Relaxed structures from a DFT study of Hf on Ru's site at the prismatic ⟨a⟩ edge dislocation in Ru (P63/mmc)

They can include metastable forms and reference structures, such as a clean host or a free molecule. Learned potentials proposed many of the starting structures, and made any amorphous part.

The defect in the dipole's cell (HfRu647), relaxed in PBEsol with the first 420 atoms held:
648
Lattice="36.5623 0 0 1.2785 27.9945 0 0 0 8.4954" pbc="T T T"
Ru 24.765 1.202 0.001
Ru 27.54 1.221 0.001
Ru 21.99 1.262 0.001
Ru 30.333 1.317 0.001
Ru 19.19 1.385 0.001
Ru 33.139 1.44 0.001
Ru 16.396 1.511 0.001
Ru 13.59 1.647 0.001
Ru 35.95 1.571 0.001
Ru 2.203 1.706 0.001
Ru 5.069 1.844 0.001
Ru 10.767 1.772 0.001
Ru 7.897 1.909 0.001
Ru 26.142 3.534 0.001
Ru 20.654 3.629 0.001
Ru 23.401 3.554 0.001
Ru 28.887 3.576 0.001
Ru 17.89 3.741 0.001
Ru 31.65 3.666 0.001
Ru 34.426 3.784 0.001
Ru 0.657 3.914 0.001
Ru 15.121 3.865 0.001
Ru 12.313 3.998 0.001
Ru 3.474 4.056 0.001
Ru 9.509 4.143 0.001
Ru 6.395 4.243 0.001
Ru 22.066 5.915 0.001
Ru 24.777 5.869 0.001
Ru 27.488 5.876 0.001
Ru 30.207 5.932 0.001
Ru 19.352 6 0.001
Ru 32.933 6.026 0.001
Ru 16.627 6.112 0.001
Ru 35.669 6.143 0.001
Ru 13.882 6.231 0.001
Ru 1.887 6.271 0.001
Ru 4.671 6.44 0
Ru 8.126 6.424 0.002
Ru 11.076 6.373 0.001
Ru 20.774 8.295 0.001
Ru 18.115 8.397 0.001
Ru 34.137 8.417 0.001
Ru 15.479 8.521 0.001
Ru 36.764 8.554 0.001
Ru 2.775 8.739 0.001
Ru 12.884 8.674 0.001
Ru 5.314 8.927 0
Ru 10.343 8.872 0.001
Ru 7.816 8.973 0
Ru 16.89 10.828 0.001
Ru 1.378 11.002 0.001
Ru 14.286 10.968 0.001
Ru 11.699 11.111 0
Ru 3.963 11.15 0
Ru 9.12 11.232 0
Ru 6.54 11.268 0
Ru 15.657 13.281 0.001
Ru 2.6 13.446 0.001
Ru 13.059 13.422 0.001
Ru 10.453 13.534 0
Ru 5.211 13.555 0
Ru 7.834 13.588 0
Ru 14.404 15.726 0.001
Ru 3.868 15.844 0.001
Ru 11.784 15.834 0.001
Ru 6.508 15.903 0
Ru 9.151 15.898 0
Ru 15.769 18.034 0.001
Ru 2.503 18.141 0.001
Ru 13.133 18.141 0.001
Ru 5.159 18.216 0.001
Ru 7.822 18.243 0
Ru 10.483 18.217 0.001
Ru 17.189 20.329 0.001
Ru 1.092 20.422 0.001
Ru 14.523 20.439 0.001
Ru 3.776 20.514 0.001
Ru 11.845 20.524 0.001
Ru 6.469 20.566 0.001
Ru 9.158 20.57 0.001
Ru 15.982 22.708 0.001
Ru 2.343 22.786 0.001
Ru 13.249 22.813 0.001
Ru 5.077 22.868 0.001
Ru 7.804 22.904 0.001
Ru 10.526 22.884 0.001
Ru 20.261 24.809 0.001
Ru 17.467 24.945 0.001
Ru 34.643 24.894 0.001
Ru 37.432 25.022 0.001
Ru 3.651 25.136 0.001
Ru 14.694 25.067 0.001
Ru 6.417 25.216 0.001
Ru 9.171 25.229 0.001
Ru 11.925 25.176 0.001
Ru 21.782 27.03 0.001
Ru 30.282 26.962 0.001
Ru 33.114 27.098 0.001
Ru 18.981 27.157 0.001
Ru 35.924 27.229 0.001
Ru 16.175 27.292 0.001
Ru 2.173 27.36 0.001
Ru 13.38 27.418 0.001
Ru 4.981 27.483 0.001
Ru 10.567 27.534 0.001
Ru 7.786 27.562 0.001
Ru 26.152 0.435 2.125
Ru 23.372 0.461 2.125
Ru 28.958 0.516 2.125
Ru 20.559 0.578 2.125
Ru 31.766 0.639 2.125
Ru 17.763 0.703 2.125
Ru 14.957 0.839 2.125
Ru 34.579 0.771 2.125
Ru 0.827 0.902 2.125
Ru 3.659 1.037 2.125
Ru 12.157 0.965 2.125
Ru 6.496 1.134 2.125
Ru 9.307 1.102 2.125
Ru 22.014 2.82 2.125
Ru 24.768 2.768 2.125
Ru 27.522 2.782 2.125
Ru 19.245 2.928 2.125
Ru 30.288 2.863 2.125
Ru 16.472 3.05 2.125
Ru 33.07 2.978 2.125
Ru 35.86 3.106 2.125
Ru 2.108 3.243 2.125
Ru 13.678 3.187 2.125
Ru 10.872 3.315 2.124
Ru 4.968 3.399 2.125
Ru 7.934 3.515 2.124
Ru 23.413 5.112 2.125
Ru 26.134 5.093 2.125
Ru 28.861 5.13 2.125
Ru 20.689 5.183 2.125
Ru 31.595 5.213 2.125
Ru 17.957 5.288 2.125
Ru 34.339 5.323 2.125
Ru 0.541 5.446 2.125
Ru 15.217 5.404 2.125
Ru 12.43 5.527 2.125
Ru 3.346 5.568 2.125
Ru 6.318 5.638 2.125
Ru 9.603 5.611 2.124
Ru 19.414 7.556 2.125
Ru 16.748 7.666 2.125
Ru 35.508 7.695 2.125
Ru 1.57 7.84 2.125
Ru 14.112 7.795 2.125
Ru 4.108 8.04 2.125
Ru 6.596 8.019 2.122
Ru 11.534 7.96 2.124
Ru 9.025 8.075 2.125
Ru 18.169 9.961 2.125
Ru 15.552 10.085 2.125
Ru 36.681 10.11 2.125
Ru 12.957 10.219 2.124
Ru 2.706 10.267 2.124
Ru 5.28 10.43 2.124
Ru 10.38 10.374 2.124
Ru 7.823 10.495 2.124
Ru 16.926 12.399 2.125
Ru 14.328 12.541 2.125
Ru 1.331 12.571 2.125
Ru 3.927 12.704 2.124
Ru 11.735 12.678 2.124
Ru 6.529 12.803 2.124
Ru 9.135 12.777 2.124
Ru 15.679 14.852 2.125
Ru 2.579 14.997 2.124
Ru 13.073 14.981 2.124
Ru 5.198 15.096 2.124
Ru 7.83 15.126 2.124
Ru 10.457 15.081 2.124
Ru 14.427 17.294 2.125
Ru 3.847 17.399 2.124
Ru 11.796 17.395 2.124
Ru 6.497 17.454 2.124
Ru 9.149 17.451 2.124
Ru 15.822 19.598 2.125
Ru 2.46 19.695 2.125
Ru 13.163 19.7 2.124
Ru 5.136 19.769 2.124
Ru 7.815 19.795 2.124
Ru 10.493 19.772 2.124
Ru 17.312 21.883 2.125
Ru 1.005 21.973 2.125
Ru 14.585 21.995 2.125
Ru 3.73 22.066 2.125
Ru 6.45 22.121 2.124
Ru 9.16 22.127 2.124
Ru 11.872 22.081 2.124
Ru 18.818 24.131 2.125
Ru 36.076 24.216 2.125
Ru 2.289 24.333 2.125
Ru 16.049 24.255 2.125
Ru 5.052 24.422 2.124
Ru 10.537 24.442 2.125
Ru 13.284 24.367 2.125
Ru 7.796 24.463 2.124
Ru 20.35 26.348 2.125
Ru 34.553 26.429 2.125
Ru 17.544 26.485 2.125
Ru 14.748 26.611 2.125
Ru 37.363 26.559 2.125
Ru 3.606 26.682 2.125
Ru 11.949 26.733 2.125
Ru 6.4 26.777 2.125
Ru 9.174 26.795 2.124
Ru 24.765 1.202 4.249
Ru 27.54 1.221 4.249
Ru 21.99 1.262 4.249
Ru 30.333 1.317 4.249
Ru 19.19 1.385 4.249
Ru 33.139 1.44 4.249
Ru 16.396 1.511 4.249
Ru 13.59 1.647 4.249
Ru 35.95 1.571 4.249
Ru 2.203 1.706 4.249
Ru 5.069 1.844 4.248
Ru 10.767 1.772 4.249
Ru 7.897 1.909 4.248
Ru 26.142 3.534 4.249
Ru 20.654 3.629 4.249
Ru 23.401 3.554 4.249
Ru 28.887 3.576 4.249
Ru 17.89 3.741 4.249
Ru 31.65 3.666 4.249
Ru 34.426 3.784 4.249
Ru 0.657 3.914 4.249
Ru 15.121 3.864 4.249
Ru 12.313 3.998 4.249
Ru 3.474 4.056 4.248
Ru 9.509 4.143 4.249
Ru 6.395 4.243 4.249
Ru 22.066 5.915 4.249
Ru 24.777 5.869 4.249
Ru 27.488 5.876 4.249
Ru 30.207 5.932 4.249
Ru 19.352 6 4.249
Ru 32.933 6.026 4.249
Ru 16.627 6.112 4.249
Ru 35.669 6.143 4.249
Ru 13.882 6.231 4.248
Ru 1.887 6.271 4.248
Ru 4.671 6.439 4.248
Ru 8.126 6.424 4.25
Ru 11.076 6.373 4.249
Ru 20.774 8.295 4.249
Ru 18.115 8.397 4.249
Ru 34.137 8.417 4.249
Ru 15.479 8.521 4.249
Ru 36.764 8.554 4.249
Ru 2.775 8.739 4.248
Ru 12.884 8.674 4.248
Ru 5.314 8.927 4.248
Ru 10.343 8.872 4.249
Ru 7.816 8.973 4.247
Ru 16.89 10.828 4.249
Ru 1.378 11.002 4.248
Ru 14.286 10.968 4.249
Ru 11.699 11.111 4.248
Ru 3.963 11.15 4.248
Ru 9.12 11.232 4.248
Ru 6.54 11.268 4.248
Ru 15.657 13.281 4.249
Ru 2.6 13.446 4.248
Ru 13.059 13.422 4.248
Ru 10.453 13.534 4.248
Ru 5.211 13.555 4.248
Ru 7.834 13.588 4.248
Ru 14.404 15.726 4.248
Ru 3.868 15.844 4.248
Ru 11.784 15.834 4.248
Ru 6.508 15.903 4.248
Ru 9.151 15.898 4.248
Ru 15.769 18.034 4.249
Ru 2.503 18.141 4.248
Ru 13.133 18.141 4.248
Ru 5.159 18.216 4.248
Ru 7.822 18.243 4.248
Ru 10.483 18.217 4.248
Ru 17.189 20.329 4.249
Ru 1.092 20.422 4.249
Ru 14.523 20.439 4.248
Ru 3.776 20.514 4.248
Ru 11.845 20.524 4.248
Ru 6.469 20.566 4.248
Ru 9.158 20.57 4.248
Ru 15.982 22.708 4.249
Ru 2.343 22.786 4.249
Ru 13.249 22.813 4.248
Ru 5.077 22.868 4.248
Ru 7.804 22.904 4.248
Ru 10.526 22.884 4.248
Ru 20.261 24.809 4.249
Ru 17.467 24.945 4.249
Ru 34.643 24.894 4.249
Ru 37.432 25.022 4.249
Ru 3.651 25.136 4.249
Ru 14.694 25.067 4.249
Ru 6.417 25.216 4.248
Ru 9.171 25.229 4.248
Ru 11.925 25.176 4.248
Ru 21.782 27.03 4.249
Ru 30.282 26.962 4.249
Ru 33.114 27.098 4.249
Ru 18.981 27.157 4.249
Ru 35.924 27.229 4.249
Ru 16.175 27.292 4.249
Ru 2.173 27.36 4.249
Ru 13.38 27.418 4.249
Ru 4.981 27.483 4.249
Ru 10.567 27.534 4.248
Ru 7.786 27.562 4.248
Ru 26.152 0.435 6.373
Ru 23.372 0.461 6.373
Ru 28.958 0.516 6.373
Ru 20.559 0.578 6.373
Ru 31.766 0.639 6.373
Ru 17.763 0.703 6.373
Ru 14.957 0.839 6.372
Ru 34.579 0.771 6.373
Ru 0.827 0.902 6.372
Ru 3.659 1.037 6.372
Ru 12.157 0.965 6.373
Ru 6.496 1.134 6.372
Ru 9.307 1.102 6.372
Ru 22.014 2.82 6.373
Ru 24.768 2.768 6.373
Ru 27.522 2.782 6.373
Ru 19.245 2.928 6.373
Ru 30.288 2.863 6.373
Ru 16.472 3.05 6.373
Ru 33.07 2.978 6.373
Ru 35.86 3.106 6.372
Ru 2.108 3.243 6.372
Ru 13.678 3.187 6.373
Ru 10.872 3.315 6.372
Ru 4.968 3.399 6.372
Ru 7.934 3.515 6.372
Ru 23.413 5.112 6.373
Ru 26.134 5.093 6.373
Ru 28.861 5.13 6.373
Ru 20.689 5.183 6.373
Ru 31.595 5.213 6.373
Ru 17.957 5.288 6.373
Ru 34.339 5.323 6.372
Ru 0.541 5.446 6.372
Ru 15.217 5.404 6.373
Ru 12.43 5.527 6.373
Ru 3.346 5.568 6.373
Ru 6.318 5.638 6.373
Ru 9.602 5.611 6.372
Ru 19.414 7.556 6.373
Ru 16.748 7.666 6.373
Ru 35.508 7.695 6.373
Ru 1.57 7.84 6.373
Ru 14.112 7.795 6.372
Ru 4.108 8.04 6.372
Ru 6.596 8.019 6.37
Ru 11.534 7.96 6.372
Ru 9.025 8.075 6.372
Ru 18.169 9.961 6.373
Ru 15.552 10.085 6.372
Ru 36.681 10.11 6.372
Ru 12.957 10.219 6.372
Ru 2.706 10.267 6.372
Ru 5.28 10.43 6.371
Ru 10.38 10.374 6.372
Ru 7.823 10.495 6.371
Ru 16.926 12.399 6.372
Ru 14.328 12.541 6.372
Ru 1.331 12.571 6.372
Ru 3.927 12.704 6.372
Ru 11.735 12.678 6.372
Ru 6.529 12.803 6.371
Ru 9.135 12.777 6.371
Ru 15.679 14.852 6.372
Ru 2.579 14.997 6.372
Ru 13.073 14.981 6.372
Ru 5.198 15.096 6.371
Ru 7.83 15.126 6.372
Ru 10.457 15.081 6.371
Ru 14.427 17.294 6.372
Ru 3.847 17.399 6.372
Ru 11.796 17.395 6.372
Ru 6.497 17.454 6.372
Ru 9.149 17.451 6.372
Ru 15.822 19.598 6.372
Ru 2.46 19.695 6.372
Ru 13.163 19.7 6.372
Ru 5.136 19.769 6.372
Ru 7.815 19.795 6.372
Ru 10.493 19.772 6.372
Ru 17.312 21.883 6.372
Ru 1.005 21.973 6.372
Ru 14.585 21.995 6.372
Ru 3.73 22.066 6.372
Ru 6.45 22.121 6.372
Ru 9.16 22.127 6.372
Ru 11.872 22.081 6.372
Ru 18.818 24.131 6.372
Ru 36.076 24.216 6.373
Ru 2.289 24.333 6.372
Ru 16.049 24.255 6.372
Ru 5.052 24.422 6.372
Ru 10.537 24.442 6.372
Ru 13.284 24.367 6.372
Ru 7.796 24.463 6.372
Ru 20.35 26.348 6.372
Ru 34.553 26.429 6.373
Ru 17.544 26.485 6.372
Ru 14.748 26.611 6.372
Ru 37.363 26.559 6.372
Ru 3.606 26.682 6.372
Ru 11.949 26.733 6.372
Ru 6.4 26.777 6.372
Ru 9.174 26.795 6.372
Ru 23.443 8.222 0.002
Ru 26.122 8.197 0
Ru 28.802 8.225 0
Ru 31.478 8.303 0.002
Ru 24.785 10.535 0.001
Ru 27.44 10.538 0.002
Ru 22.141 10.599 0.001
Ru 30.091 10.591 0.001
Ru 19.508 10.7 0.001
Ru 32.725 10.706 0.001
Ru 35.343 10.842 0.001
Ru 23.476 12.912 0.002
Ru 20.862 13.013 0.002
Ru 31.356 13.004 0.002
Ru 18.256 13.142 0.001
Ru 33.964 13.142 0.001
Ru 36.562 13.297 0.001
Ru 24.806 15.223 0.004
Ru 22.197 15.315 0.001
Ru 29.999 15.304 0.005
Ru 32.605 15.431 0.001
Ru 19.606 15.45 0.001
Ru 17.009 15.595 0.001
Ru 35.2 15.591 0
Ru 1.246 15.732 0.001
Ru 23.542 17.62 0
Ru 31.237 17.74 0
Ru 20.968 17.775 0
Ru 18.381 17.908 0.002
Ru 33.822 17.893 0
Ru 36.431 18.024 0.002
Ru 24.893 19.95 0.006
Ru 22.387 20.028 0
Ru 29.83 19.978 0.004
Ru 19.818 20.2 0.001
Ru 32.369 20.165 0.001
Ru 34.994 20.306 0.001
Ru 27.667 22.35 0.005
Ru 24.341 22.403 0.001
Ru 30.606 22.445 0
Ru 21.51 22.468 0
Ru 18.721 22.592 0.001
Ru 33.406 22.556 0.001
Ru 36.165 22.678 0.001
Ru 26.028 24.472 0.002
Ru 28.979 24.611 0
Ru 23.059 24.683 0.001
Ru 31.84 24.761 0.002
Ru 24.635 26.89 0.001
Ru 27.443 26.865 0.001
Ru 24.78 7.425 2.125
Ru 27.47 7.428 2.125
Ru 22.09 7.469 2.125
Ru 30.162 7.484 2.125
Ru 32.848 7.574 2.125
Ru 26.113 9.744 2.125
Ru 23.453 9.778 2.125
Ru 28.78 9.772 2.125
Ru 20.803 9.852 2.125
Ru 31.434 9.858 2.125
Ru 34.069 9.974 2.125
Ru 24.784 12.084 2.125
Ru 27.429 12.089 2.125
Ru 30.068 12.143 2.125
Ru 22.148 12.157 2.125
Ru 19.532 12.267 2.125
Ru 32.693 12.266 2.125
Ru 35.298 12.409 2.125
Ru 26.071 14.361 2.126
Ru 28.751 14.397 2.126
Ru 23.479 14.461 2.125
Ru 20.87 14.568 2.125
Ru 31.336 14.56 2.125
Ru 18.277 14.712 2.125
Ru 33.939 14.702 2.125
Ru 36.534 14.86 2.125
Hf 27.397 16.7 2.126
Ru 24.776 16.757 2.125
Ru 22.226 16.883 2.125
Ru 30.009 16.86 2.126
Ru 19.647 17.024 2.125
Ru 32.565 17.004 2.125
Ru 17.042 17.165 2.125
Ru 35.154 17.158 2.125
Ru 1.215 17.294 2.125
Ru 23.577 19.113 2.125
Ru 26.107 19.086 2.126
Ru 28.605 19.133 2.125
Ru 21.041 19.319 2.125
Ru 31.165 19.263 2.125
Ru 18.454 19.472 2.125
Ru 33.738 19.451 2.125
Ru 36.363 19.582 2.125
Ru 22.868 21.618 2.125
Ru 25.852 21.626 2.122
Ru 29.299 21.58 2.126
Ru 32.063 21.737 2.125
Ru 20.057 21.765 2.125
Ru 34.837 21.857 2.125
Ru 27.58 23.759 2.125
Ru 24.423 23.861 2.124
Ru 21.627 23.994 2.125
Ru 30.468 23.956 2.125
Ru 33.289 24.087 2.125
Ru 26.048 26.084 2.125
Ru 23.171 26.225 2.125
Ru 28.872 26.161 2.125
Ru 31.743 26.299 2.125
Ru 23.443 8.222 4.248
Ru 31.479 8.303 4.249
Ru 24.785 10.535 4.25
Ru 27.44 10.538 4.249
Ru 22.141 10.599 4.25
Ru 30.091 10.591 4.25
Ru 19.508 10.7 4.249
Ru 32.725 10.706 4.25
Ru 35.343 10.842 4.249
Ru 23.476 12.911 4.249
Ru 20.862 13.013 4.249
Ru 31.356 13.004 4.249
Ru 18.256 13.142 4.249
Ru 33.964 13.142 4.249
Ru 36.562 13.297 4.249
Ru 24.806 15.223 4.247
Ru 22.197 15.315 4.25
Ru 29.999 15.305 4.245
Ru 32.605 15.431 4.25
Ru 19.606 15.45 4.25
Ru 17.009 15.595 4.248
Ru 35.2 15.591 4.25
Ru 1.246 15.732 4.248
Ru 23.542 17.62 4.25
Ru 18.381 17.908 4.248
Ru 33.822 17.893 4.25
Ru 36.431 18.024 4.248
Ru 24.893 19.95 4.244
Ru 29.83 19.978 4.245
Ru 19.818 20.2 4.25
Ru 32.369 20.165 4.249
Ru 34.994 20.306 4.249
Ru 27.665 22.35 4.245
Ru 24.342 22.403 4.25
Ru 30.607 22.445 4.25
Ru 21.51 22.468 4.249
Ru 18.721 22.592 4.249
Ru 33.406 22.556 4.25
Ru 36.165 22.678 4.249
Ru 26.028 24.473 4.249
Ru 28.978 24.61 4.25
Ru 23.059 24.683 4.25
Ru 31.84 24.761 4.248
Ru 24.635 26.89 4.249
Ru 27.443 26.865 4.249
Ru 26.122 8.197 4.25
Ru 28.802 8.225 4.25
Ru 26.102 12.858 4.254
Ru 28.74 12.891 4.255
Ru 27.402 15.164 4.303
Ru 26.091 17.528 4.293
Ru 28.667 17.605 4.296
Ru 31.238 17.74 4.251
Ru 20.968 17.775 4.25
Ru 22.387 20.028 4.25
Ru 27.328 19.969 4.266
Ru 24.778 7.424 6.373
Ru 27.47 7.429 6.373
Ru 22.091 7.47 6.373
Ru 30.163 7.483 6.373
Ru 32.847 7.575 6.373
Ru 23.451 9.775 6.373
Ru 26.115 9.751 6.373
Ru 28.779 9.779 6.373
Ru 20.802 9.852 6.373
Ru 31.435 9.856 6.373
Ru 34.07 9.974 6.373
Ru 24.78 12.089 6.373
Ru 27.429 12.088 6.373
Ru 30.073 12.148 6.373
Ru 22.149 12.159 6.373
Ru 19.531 12.267 6.373
Ru 32.692 12.269 6.373
Ru 35.299 12.409 6.372
Ru 26.079 14.398 6.373
Ru 28.745 14.436 6.373
Ru 23.478 14.458 6.373
Ru 20.873 14.569 6.373
Ru 31.336 14.555 6.373
Ru 18.276 14.711 6.373
Ru 33.937 14.703 6.373
Ru 36.535 14.859 6.373
Ru 24.796 16.749 6.373
Ru 27.39 16.742 6.373
Ru 29.984 16.844 6.373
Ru 22.226 16.881 6.373
Ru 19.644 17.024 6.373
Ru 32.564 16.999 6.373
Ru 17.043 17.166 6.373
Ru 35.158 17.158 6.373
Ru 1.213 17.294 6.372
Ru 23.582 19.118 6.373
Ru 26.104 19.051 6.373
Ru 28.621 19.103 6.374
Ru 21.043 19.316 6.373
Ru 31.163 19.265 6.373
Ru 33.735 19.448 6.373
Ru 18.453 19.472 6.373
Ru 36.364 19.582 6.373
Ru 22.869 21.618 6.372
Ru 25.833 21.598 6.373
Ru 29.289 21.571 6.373
Ru 32.059 21.733 6.373
Ru 20.056 21.765 6.373
Ru 34.837 21.857 6.373
Ru 27.574 23.753 6.372
Ru 24.428 23.858 6.372
Ru 21.625 23.995 6.372
Ru 30.471 23.955 6.373
Ru 33.288 24.088 6.373
Ru 26.048 26.083 6.373
Ru 23.171 26.225 6.372
Ru 28.871 26.159 6.373
Ru 31.742 26.296 6.373
Ru 27.402 15.164 8.443
Ru 26.102 12.858 8.492
Ru 28.74 12.891 8.492
Ru 26.091 17.528 8.454
Ru 28.667 17.605 8.45
Ru 27.327 19.969 8.483
